Relaxed point defects in WMo (Fd-3m)

Each is one defect in a periodic cell, named by the atoms that it adds and removes. Nearby atoms may have rearranged, and its site needn't be the most stable one. Unless it was free, the lattice is the bulk crystal's, which may come from another functional.

One interstitial H atom (HMo16W16), relaxed in r2SCAN with the lattice free:
33
Lattice="-6.3323 0.002 -6.3323 0.0011 -6.3271 -6.3315 -6.3315 -6.3271 0.0011" pbc="T T T"
W -11.838 -11.832 -11.855
W -8.733 -8.704 -11.855
Mo -10.3 -10.276 -10.264
Mo -7.143 -7.151 -10.207
W -8.729 -11.861 -8.691
W -11.891 -8.703 -8.698
Mo -8.734 -8.703 -8.681
W -5.558 -8.704 -8.68
W -8.73 -5.533 -8.687
Mo -5.56 -5.532 -8.687
Mo -7.143 -10.272 -7.112
Mo -10.306 -7.12 -7.106
W -7.143 -7.121 -7.099
Mo -3.98 -7.121 -7.106
Mo -7.143 -3.96 -7.105
W -3.986 -3.949 -7.108
W -8.728 -8.693 -5.523
Mo -5.561 -8.693 -5.524
H -0.814 -6.327 -5.52
Mo -8.723 -5.532 -5.524
W -5.568 -5.532 -5.524
Mo -2.46 -5.502 -5.524
Mo -5.554 -2.381 -5.523
Mo -7.142 -7.121 -3.943
W -3.98 -7.12 -3.937
W -7.143 -3.96 -3.939
Mo -3.985 -3.95 -3.932
W -0.812 -3.949 -3.933
W -3.975 -0.792 -3.938
Mo -5.56 -5.533 -2.36
Mo -2.402 -2.377 -2.366
W -3.968 -3.95 -0.776
W -0.811 -0.821 -0.829

One interstitial B atom (BMo32W32), relaxed in r2SCAN with the lattice free:
65
Lattice="6.3186 -6.3186 6.3737 6.3186 -6.3186 -6.3737 6.321 6.321 -6.3737" pbc="T T T"
Mo 11.874 -0.807 -10.314
Mo 10.265 -2.371 -8.759
W 13.434 -2.367 -8.772
W 10.265 0.802 -8.71
B 16.584 -5.517 -7.158
W 15.02 -3.953 -7.185
W 8.674 -3.947 -7.182
Mo 11.857 -3.946 -7.183
Mo 8.676 -0.787 -7.182
W 11.857 -0.79 -7.181
W 8.673 2.394 -7.181
Mo 10.265 0.802 -5.653
W 7.1 -5.517 -5.567
Mo 10.264 -5.518 -5.591
W 13.428 -5.518 -5.567
Mo 7.096 -2.368 -5.59
W 10.265 -2.372 -5.603
Mo 13.435 -2.368 -5.591
W 7.091 0.802 -5.603
Mo 7.095 3.972 -5.591
Mo 16.584 -5.517 -5.203
W 8.649 -0.814 -4.054
Mo 11.875 -0.808 -4.051
Mo 8.655 2.412 -4.051
W 8.686 -7.094 -3.996
Mo 11.839 -7.09 -3.996
Mo 8.689 -3.945 -3.996
W 11.842 -3.942 -3.996
Mo 5.518 -0.774 -3.996
W 5.521 2.379 -3.996
W 14.969 -7.132 -3.939
W 5.559 -3.904 -3.939
Mo 14.974 -3.907 -3.94
W 10.265 0.802 -2.766
Mo 10.264 -8.678 -2.425
W 13.415 -8.686 -2.398
Mo 7.117 -5.519 -2.385
W 10.264 -5.518 -2.401
Mo 13.411 -5.517 -2.385
Mo 10.264 -2.358 -2.425
Mo 3.944 -2.346 -2.385
W 7.113 -2.35 -2.398
W 13.414 -2.347 -2.399
W 3.945 0.801 -2.401
Mo 7.105 0.801 -2.425
Mo 11.835 -10.265 -0.811
Mo 8.692 -7.111 -0.809
W 11.835 -7.108 -0.808
Mo 5.533 -3.93 -0.808
W 8.693 -3.928 -0.808
Mo 11.836 -3.925 -0.809
Mo 2.352 -0.771 -0.809
W 5.535 -0.77 -0.808
Mo 8.693 -0.77 -0.811
W 11.828 -0.761 -0.811
W 10.264 -8.682 0.807
W 7.118 -5.519 0.771
Mo 10.264 -5.518 0.783
W 10.263 -2.354 0.807
W 3.944 -2.345 0.771
Mo 7.114 -2.35 0.783
W 5.56 -3.903 2.32
W 8.688 -7.096 2.378
Mo 8.691 -3.943 2.378
Mo 7.104 -5.518 3.949

One interstitial N atom (Mo32NW32), relaxed in r2SCAN with the lattice free:
65
Lattice="6.3714 -6.317 6.317 6.3714 -6.3136 -6.3136 6.3714 6.3136 6.3136" pbc="T T T"
W 8.771 -7.122 -3.933
W 5.599 -3.954 -3.942
Mo 10.354 -8.704 -2.351
Mo 7.17 -5.527 -2.362
W 10.356 -5.543 -2.357
Mo 3.984 -2.382 -2.379
W 7.169 -2.377 -2.366
Mo 10.355 -2.362 -2.359
Mo 8.738 -7.106 -0.786
Mo 5.575 -3.955 -0.786
W 8.765 -3.955 -0.786
Mo 11.947 -3.955 -0.786
Mo 2.407 -0.808 -0.789
W 5.564 -0.809 -0.788
Mo 8.738 -0.804 -0.787
W 10.354 -8.72 0.765
W 7.169 -5.532 0.793
Mo 10.355 -5.547 0.786
W 3.984 -2.384 0.802
Mo 7.17 -2.382 0.789
W 10.356 -2.366 0.784
W 0.842 0.761 0.812
Mo 3.984 0.774 0.798
W 7.122 0.757 0.816
W 8.771 -7.127 2.358
Mo 11.941 -7.128 2.357
W 15.143 -7.099 2.386
W 5.599 -3.955 2.369
Mo 8.778 -3.957 2.36
W 11.935 -3.957 2.359
Mo 15.11 -3.955 2.365
Mo 5.571 -0.81 2.383
W 8.771 -0.787 2.36
Mo 11.942 -0.785 2.358
Mo 2.407 2.361 2.381
W 5.564 2.361 2.382
Mo 8.738 2.36 2.376
Mo 13.496 -5.553 3.932
Mo 7.214 -5.55 3.935
W 10.356 -5.547 3.938
W 7.214 -2.357 3.929
Mo 10.355 -2.37 3.942
W 13.494 -2.352 3.925
W 10.356 0.788 3.939
W 7.169 3.938 3.95
W 16.726 -5.506 3.979
Mo 7.17 0.783 3.954
Mo 5.907 -3.956 5.529
W 8.831 -3.956 5.529
Mo 11.877 -3.956 5.529
W 14.801 -3.956 5.529
N 16.725 -3.956 5.529
W 5.599 -0.797 5.527
Mo 8.778 -0.788 5.529
W 11.935 -0.786 5.529
W 8.765 2.359 5.527
W 5.599 5.515 5.527
Mo 16.725 -5.522 7.095
Mo 7.214 -2.363 7.122
W 10.356 -2.365 7.12
Mo 13.496 -2.36 7.126
W 7.169 0.78 7.104
Mo 10.355 0.787 7.12
Mo 7.17 3.935 7.1
Mo 11.941 -0.784 8.701

One interstitial C atom (CMo32W32), relaxed in r2SCAN with the lattice free:
65
Lattice="6.3724 -6.3187 6.3187 6.3724 -6.3151 -6.3151 6.3724 6.3151 6.3151" pbc="T T T"
Mo 7.21 -5.493 -2.359
W 10.348 -5.503 -2.369
Mo 11.936 -10.263 -0.791
Mo 8.77 -7.093 -0.79
W 11.926 -7.094 -0.789
Mo 5.563 -3.949 -0.815
W 8.76 -3.925 -0.791
Mo 11.935 -3.923 -0.79
W 10.347 -8.685 0.785
W 7.16 -5.519 0.778
Mo 10.347 -5.501 0.784
W 3.976 -2.37 0.764
Mo 7.11 -2.383 0.751
W 10.346 -2.326 0.807
Mo 10.346 0.785 0.791
W 11.964 -10.254 2.356
W 8.756 -7.096 2.357
Mo 11.939 -7.095 2.357
W 5.554 -3.95 2.355
Mo 8.729 -3.941 2.356
W 11.964 -3.937 2.357
W 2.446 -0.779 2.355
Mo 5.503 -0.779 2.355
W 8.416 -0.779 2.355
C 10.354 -0.779 2.355
Mo 12.28 -0.779 2.355
Mo 10.347 -8.69 3.929
W 13.533 -8.674 3.933
Mo 7.16 -5.524 3.932
W 10.347 -5.506 3.928
Mo 13.533 -5.52 3.929
W 16.72 -5.524 3.946
Mo 3.975 -2.366 3.942
Mo 10.346 -2.343 3.919
W 10.346 0.769 3.902
Mo 16.719 -8.668 3.951
W 7.108 -2.389 3.966
W 13.583 -2.386 3.962
Mo 7.11 0.825 3.959
Mo 8.77 -7.098 5.503
W 11.926 -7.097 5.502
Mo 15.101 -7.096 5.511
W 8.76 -3.929 5.505
Mo 11.936 -3.928 5.504
W 15.132 -3.947 5.523
Mo 8.729 -0.78 5.517
W 11.964 -0.781 5.513
W 8.76 2.367 5.501
W 7.21 -5.49 7.066
Mo 10.347 -5.51 7.086
W 13.48 -5.486 7.063
Mo 7.16 -2.355 7.1
W 10.347 -2.352 7.082
Mo 13.533 -2.352 7.097
W 7.16 0.798 7.095
Mo 10.347 0.792 7.077
Mo 7.21 3.936 7.069
Mo 8.77 -3.927 8.674
W 11.926 -3.926 8.674
Mo 15.101 -3.935 8.672
W 8.756 -0.78 8.672
Mo 11.939 -0.78 8.672
Mo 8.77 2.366 8.67
W 13.533 -2.357 10.25
W 11.964 -0.78 11.831

One interstitial Ni atom (Mo32NiW32), relaxed in r2SCAN with the lattice free:
65
Lattice="6.3638 -6.3219 6.3743 6.3652 -6.3114 -6.3652 6.3743 6.3219 6.3638" pbc="T T T"
W 5.594 -3.941 -3.949
Mo 7.175 -5.519 -2.373
W 10.345 -5.54 -2.385
Mo 3.978 -2.369 -2.387
Mo 8.755 -7.093 -0.799
Mo 5.578 -3.935 -0.797
W 8.762 -3.928 -0.802
Mo 11.93 -3.921 -0.802
W 10.339 -8.719 0.799
W 7.174 -5.524 0.782
Mo 10.345 -5.547 0.783
W 3.978 -2.371 0.786
Mo 7.165 -2.362 0.78
W 10.347 -2.38 0.784
W 0.833 0.784 0.812
Mo 3.984 0.778 0.797
W 7.133 0.789 0.81
Mo 10.341 0.626 1.178
W 8.759 -7.122 2.381
Mo 11.924 -7.116 2.381
Mo 8.774 -3.955 2.368
W 11.927 -3.951 2.368
W 5.591 -3.947 2.352
W 2.394 -0.802 2.385
Mo 5.562 -0.795 2.384
W 8.719 -0.824 2.432
Mo 11.975 -0.814 2.43
Mo 2.409 2.361 2.393
W 5.563 2.367 2.393
Mo 8.741 2.376 2.42
W 7.214 -2.333 3.937
W 13.489 -2.334 3.942
W 13.53 -8.677 3.986
Mo 7.201 -5.533 3.959
W 10.348 -5.544 3.966
Mo 13.493 -5.526 3.959
Mo 3.975 -2.402 3.968
Mo 10.349 -2.377 3.981
Mo 7.149 0.797 3.992
W 10.351 0.803 4.047
Mo 3.983 3.935 3.974
Mo 8.759 -7.11 5.571
W 11.931 -7.108 5.571
Mo 15.113 -7.077 5.568
Ni 16.793 -4.734 5.646
W 8.828 -3.96 5.569
Mo 11.877 -3.956 5.569
Mo 5.96 -3.783 5.559
W 14.798 -3.821 5.558
W 5.566 -0.777 5.566
Mo 8.763 -0.781 5.568
W 11.942 -0.783 5.568
W 8.747 2.387 5.567
W 7.15 0.793 7.145
Mo 10.351 0.798 7.095
Mo 7.163 3.959 7.143
W 10.35 -2.375 7.161
Mo 7.212 -2.343 7.193
Mo 13.492 -2.345 7.185
W 8.724 -0.823 8.708
Mo 11.966 -0.812 8.71
Mo 8.741 2.369 8.712
W 10.339 0.663 10.017
W 13.526 -2.357 10.352
W 11.944 -0.76 11.932

One interstitial P atom (Mo32PW32), relaxed in r2SCAN with the lattice free:
65
Lattice="6.339 -6.3391 6.3976 6.339 -6.339 -6.3976 6.3393 6.3393 -6.3976" pbc="T T T"
Mo 11.934 -0.828 -10.328
Mo 10.302 -2.383 -8.779
W 13.474 -2.368 -8.801
W 10.303 0.803 -8.706
P 16.642 -5.536 -7.186
W 8.715 -3.964 -7.202
Mo 11.885 -3.963 -7.203
W 14.997 -3.892 -7.205
Mo 8.703 -0.797 -7.201
W 11.907 -0.801 -7.201
W 8.699 2.407 -7.201
Mo 10.303 0.803 -5.693
W 7.143 -5.536 -5.57
Mo 10.303 -5.536 -5.607
W 13.462 -5.537 -5.57
Mo 7.13 -2.37 -5.603
W 10.303 -2.385 -5.622
Mo 13.476 -2.371 -5.603
W 7.115 0.803 -5.622
Mo 7.129 3.976 -5.603
Mo 16.642 -5.536 -5.058
W 8.662 -0.838 -4.079
Mo 11.937 -0.831 -4.078
Mo 8.669 2.437 -4.078
W 8.722 -7.115 -4.004
Mo 11.881 -7.111 -4.004
Mo 8.725 -3.962 -4.004
W 11.884 -3.958 -4.004
Mo 5.538 -0.776 -4.004
W 5.542 2.384 -4.004
W 15.005 -7.173 -3.931
W 5.6 -3.9 -3.931
Mo 15.011 -3.906 -3.931
W 10.303 0.803 -2.941
Mo 10.302 -8.691 -2.439
W 13.47 -8.708 -2.402
Mo 7.149 -5.536 -2.382
W 10.303 -5.536 -2.404
Mo 13.457 -5.537 -2.382
Mo 3.964 -2.351 -2.382
W 7.135 -2.365 -2.402
Mo 10.303 -2.382 -2.439
W 13.471 -2.366 -2.403
W 3.964 0.803 -2.404
Mo 7.118 0.803 -2.439
Mo 11.944 -10.234 -0.806
Mo 8.729 -7.119 -0.805
W 11.876 -7.124 -0.805
Mo 11.876 -3.954 -0.805
Mo 5.563 -3.937 -0.804
W 8.73 -3.949 -0.805
Mo 2.381 -0.771 -0.805
W 5.551 -0.77 -0.805
Mo 8.661 -0.839 -0.806
W 11.948 -0.842 -0.807
W 10.303 -8.696 0.828
W 7.152 -5.536 0.776
Mo 10.303 -5.536 0.791
Mo 7.137 -2.364 0.795
W 10.303 -2.377 0.828
W 3.964 -2.349 0.776
W 5.604 -3.896 2.318
W 8.725 -7.118 2.393
Mo 8.729 -3.958 2.393
Mo 7.148 -5.537 3.959

One interstitial O atom (Mo32OW32), relaxed in r2SCAN with the lattice free:
65
Lattice="-6.342 6.331 -6.3385 6.3385 6.331 6.342 6.3392 6.3275 -6.3392" pbc="T T T"
Mo -0.787 11.859 -10.289
Mo -2.381 10.281 -8.717
W 0.768 10.298 -8.732
O 3.953 7.909 -7.146
W -3.935 8.699 -7.136
Mo -0.822 8.7 -7.136
W 2.198 8.763 -7.13
Mo 2.374 11.875 -7.134
W 2.378 15.028 -7.134
Mo -2.376 7.119 -5.551
W -2.38 10.281 -5.554
Mo 3.961 13.454 -5.554
W -5.536 7.112 -5.543
W 0.784 7.114 -5.542
Mo 0.769 10.296 -5.54
W 3.959 10.331 -5.523
W 3.961 16.61 -5.548
Mo 3.966 7.075 -5.368
W -3.959 5.537 -3.965
Mo -0.794 5.535 -3.965
Mo -3.96 8.699 -3.963
W -0.795 8.697 -3.963
Mo 2.371 8.711 -3.952
W 5.555 8.709 -3.953
Mo -0.784 11.856 -3.987
W 2.381 11.868 -3.965
Mo 5.543 11.866 -3.966
Mo 2.381 15.031 -3.965
W 5.543 15.029 -3.966
W 2.37 5.526 -3.949
Mo -2.38 4.001 -2.403
W 0.81 3.964 -2.389
W -2.378 7.123 -2.377
Mo 0.791 7.121 -2.375
W 3.962 7.121 -2.353
Mo 7.135 7.122 -2.377
Mo -2.378 10.277 -2.382
W 0.791 10.284 -2.375
Mo 3.962 10.283 -2.371
W 7.132 10.284 -2.377
Mo 0.804 13.441 -2.384
W 3.964 13.448 -2.381
Mo 7.125 13.443 -2.386
Mo -0.609 2.415 -0.793
W -0.792 5.541 -0.795
Mo 2.381 5.54 -0.798
W 5.544 5.539 -0.798
Mo -0.798 8.698 -0.795
W 2.375 8.704 -0.792
Mo 5.547 8.702 -0.793
W -0.767 11.82 -0.797
Mo 8.695 11.82 -0.798
Mo 2.385 11.868 -0.793
W 5.543 11.866 -0.794
Mo 0.809 3.962 0.796
W 0.79 7.122 0.787
Mo 3.962 7.121 0.761
W 7.135 7.123 0.788
Mo 0.79 10.286 0.787
W 3.962 10.286 0.787
Mo 7.133 10.285 0.789
W 2.366 5.523 2.35
Mo 2.37 8.709 2.369
W 5.556 8.707 2.367
W 3.968 7.058 3.78

One interstitial He atom (HeMo32W32), relaxed in r2SCAN with the lattice free:
65
Lattice="-6.3314 6.3278 6.3293 6.3292 6.3256 6.3294 6.3291 6.3277 -6.3314" pbc="T T T"
W 5.531 8.716 -3.94
Mo 3.942 3.944 -2.358
W 3.941 7.122 -2.362
Mo 7.117 7.122 -2.361
Mo 3.944 10.281 -2.37
W 7.113 10.279 -2.37
Mo 10.273 10.273 -2.38
W 2.375 2.381 -0.79
Mo 2.364 5.539 -0.784
W 5.53 5.536 -0.769
W 2.363 8.701 -0.789
Mo 5.529 8.698 -0.781
W 8.695 8.701 -0.788
Mo 2.372 11.86 -0.793
W 5.529 11.858 -0.789
Mo 8.685 11.858 -0.794
Mo 0.781 3.972 0.797
W 3.949 3.957 0.797
W 0.781 7.122 0.795
Mo 3.947 7.12 0.796
W 7.113 7.122 0.795
Mo 0.792 10.271 0.793
W 3.949 10.281 0.795
Mo 7.106 10.282 0.796
W 10.264 10.264 0.793
Mo 3.959 13.443 0.794
W 7.094 13.444 0.794
He 11.802 12.652 0.851
Mo 2.375 2.379 2.382
Mo -0.8 5.533 2.376
W 2.364 5.539 2.377
Mo 5.53 5.537 2.365
W -0.801 8.684 2.378
Mo 2.364 8.699 2.381
W 5.529 8.699 2.375
Mo 8.694 8.699 2.38
W 2.369 11.86 2.383
Mo 5.529 11.86 2.377
W 8.687 11.858 2.383
W 5.527 15.023 2.375
Mo -0.8 11.79 2.522
W 7.114 16.599 3.949
W -2.381 7.114 3.959
Mo 0.778 7.114 3.96
W 3.942 7.121 3.955
Mo 7.117 7.12 3.952
W 0.786 10.271 3.972
Mo 3.943 10.281 3.96
W 7.113 10.279 3.961
W 3.947 13.441 3.961
Mo 7.108 13.441 3.961
Mo -0.802 8.694 5.547
W 2.352 8.709 5.538
Mo 5.531 8.709 5.532
Mo 2.365 11.867 5.547
W 5.529 11.859 5.544
Mo 5.527 15.008 5.543
W -5.424 7.182 7.122
Mo 3.803 7.19 7.124
Mo 0.777 10.286 7.126
W 3.946 10.296 7.126
Mo 3.948 13.448 7.124
Mo 2.353 8.708 8.713
W 2.365 11.866 8.705
W -0.797 11.798 11.748

One interstitial F atom (FMo32W32), relaxed in r2SCAN with the lattice free:
65
Lattice="-6.3431 6.3388 -6.3412 6.3412 6.3387 6.3432 6.3416 6.3368 -6.3416" pbc="T T T"
Mo -0.789 11.881 -10.3
Mo -2.38 10.295 -8.725
W 0.769 10.319 -8.738
F 3.962 7.926 -7.148
W -3.928 8.716 -7.146
Mo -0.828 8.716 -7.146
W 2.154 8.821 -7.14
Mo 2.379 11.912 -7.144
W -5.535 7.126 -5.554
Mo -2.376 7.131 -5.562
W 0.784 7.128 -5.553
W -2.38 10.297 -5.565
Mo 0.772 10.316 -5.554
Mo 3.963 13.475 -5.564
W 3.963 16.623 -5.561
W 3.96 10.353 -5.533
Mo 3.969 7.039 -5.33
W 2.374 5.539 -3.957
W -3.963 5.552 -3.976
Mo -0.789 5.551 -3.976
Mo -3.96 8.716 -3.973
W -0.794 8.714 -3.973
Mo 2.375 8.731 -3.96
W 5.556 8.729 -3.96
Mo -0.788 11.877 -3.995
W 2.379 11.891 -3.972
Mo 5.55 11.89 -3.973
Mo 2.383 15.056 -3.974
W 5.547 15.055 -3.975
Mo -2.382 4.013 -2.411
W 0.811 3.977 -2.394
W -2.378 7.137 -2.387
Mo 0.792 7.137 -2.384
W 3.964 7.138 -2.353
Mo 7.136 7.139 -2.385
Mo -2.378 10.281 -2.387
W 0.794 10.302 -2.387
Mo 3.965 10.301 -2.379
W 7.134 10.302 -2.389
Mo 0.806 13.462 -2.391
W 3.966 13.467 -2.39
Mo 7.127 13.465 -2.392
Mo -0.561 2.476 -0.799
W -0.794 5.57 -0.803
Mo 2.385 5.559 -0.805
W 5.545 5.557 -0.805
Mo -0.798 8.718 -0.803
W 2.376 8.726 -0.8
Mo 5.548 8.723 -0.801
W 8.723 8.718 -0.803
W -0.767 11.84 -0.806
Mo 8.699 11.841 -0.807
Mo 2.387 11.892 -0.802
W 5.545 11.889 -0.802
Mo 3.963 7.138 0.747
Mo 0.809 3.973 0.786
W 0.792 7.138 0.78
W 7.136 7.14 0.781
Mo 0.794 10.303 0.783
W 3.965 10.304 0.779
Mo 7.134 10.303 0.785
W 2.371 5.535 2.344
Mo 2.374 8.728 2.36
W 5.557 8.726 2.358
W 3.97 7.033 3.729
